Relaxed point defects in Zn2GaPN4 (I-4)

Each is one defect in a periodic cell, named by the atoms that it adds and removes. Nearby atoms may have rearranged, and its site needn't be the most stable one. Unless it was free, the lattice is the bulk crystal's, which may come from another functional.

One Ga vacancy (Ga11N48P12Zn24, net moment 3 μB), relaxed in r2SCAN:
95
Lattice="-6.707 -6.707 -4.2395 6.707 -6.707 -4.2395 17.8855 -17.8855 0" pbc="T T T"
N 14.733 -27.817 -7.33
N 10.25 -23.34 -7.33
N 1.341 -14.405 -7.348
N 5.704 -18.805 -7.214
P 15.652 -26.832 -6.367
P 20.117 -26.838 -6.363
Zn 13.411 -24.592 -6.362
P 11.167 -22.35 -6.364
Zn 8.896 -20.084 -6.396
Zn 4.467 -15.653 -6.358
Zn 8.946 -15.655 -6.354
P 2.256 -13.416 -6.393
P 6.704 -13.417 -6.354
P 6.71 -17.865 -6.329
Zn -0.028 -11.223 -6.332
N 1.317 -12.408 -5.508
N 14.663 -25.916 -5.405
N 19.122 -25.924 -5.4
N 12.162 -23.268 -5.403
N 16.645 -23.27 -5.399
N 10.178 -21.43 -5.405
N 14.66 -21.436 -5.399
N 7.698 -18.78 -5.374
N 12.172 -18.795 -5.393
N 10.197 -16.958 -5.385
N 5.717 -16.942 -5.368
N 3.225 -14.325 -5.406
N 7.701 -14.329 -5.393
N 5.714 -12.499 -5.393
N -1.246 -9.866 -5.404
N 3.22 -9.867 -5.393
Zn 15.672 -24.606 -4.262
Zn -2.2 -11.21 -4.251
Ga 13.409 -22.353 -4.25
Ga 17.878 -22.357 -4.232
Ga 8.942 -22.347 -4.25
Zn 6.705 -20.116 -4.246
Zn 11.178 -20.125 -4.246
Zn 15.653 -20.116 -4.246
Ga 8.956 -17.876 -4.232
Ga 13.421 -17.88 -4.242
Ga 17.876 -17.882 -4.237
Zn 6.714 -15.625 -4.215
Zn 11.212 -15.613 -4.23
Ga 4.46 -13.405 -4.239
Ga 8.953 -13.412 -4.241
Zn 2.206 -11.209 -4.232
Zn 6.707 -11.174 -4.235
Ga -0.004 -8.957 -4.24
Ga 4.471 -8.953 -4.245
Zn 2.202 -6.723 -4.242
N 12.492 -21.118 -3.087
N 16.966 -21.111 -3.083
N 9.863 -19.132 -3.085
N 14.327 -19.134 -3.084
N 18.798 -19.128 -3.085
N 8.03 -16.636 -3.08
N 12.502 -16.639 -3.079
N 9.865 -14.656 -3.081
N 5.378 -14.648 -3.083
N 3.553 -12.158 -3.077
N 8.033 -12.168 -3.089
N 0.914 -10.189 -3.074
N 5.394 -10.182 -3.08
N 9.87 -10.194 -3.096
N -0.913 -7.704 -3.082
N 3.534 -7.702 -3.106
N -3.53 -5.717 -3.116
N 0.91 -5.718 -3.08
N 5.373 -5.719 -3.106
N 14.416 -14.724 -2.978
Zn 11.224 -13.441 -2.152
P 4.456 -6.703 -2.15
P 17.885 -20.121 -2.121
Zn 11.178 -17.888 -2.128
Zn 15.652 -17.889 -2.12
P 13.41 -15.666 -2.095
P 8.947 -15.644 -2.12
Zn 6.707 -13.404 -2.121
P 4.475 -11.168 -2.115
P 8.952 -11.179 -2.126
Zn 6.742 -8.899 -2.09
Zn -2.238 -4.47 -2.122
Zn 2.237 -4.469 -2.125
N 5.397 -7.711 -1.267
N 16.894 -19.208 -1.156
N 9.939 -12.097 -1.161
N 7.959 -10.26 -1.164
N 3.485 -5.793 -1.168
N 0.991 -3.155 -1.162
N 14.4 -16.592 -1.136
N 12.425 -14.75 -1.138
Zn 8.909 -8.912 -0.011
Ga 2.245 -2.249 -0.012
Zn 0.002 -0.001 -0.001
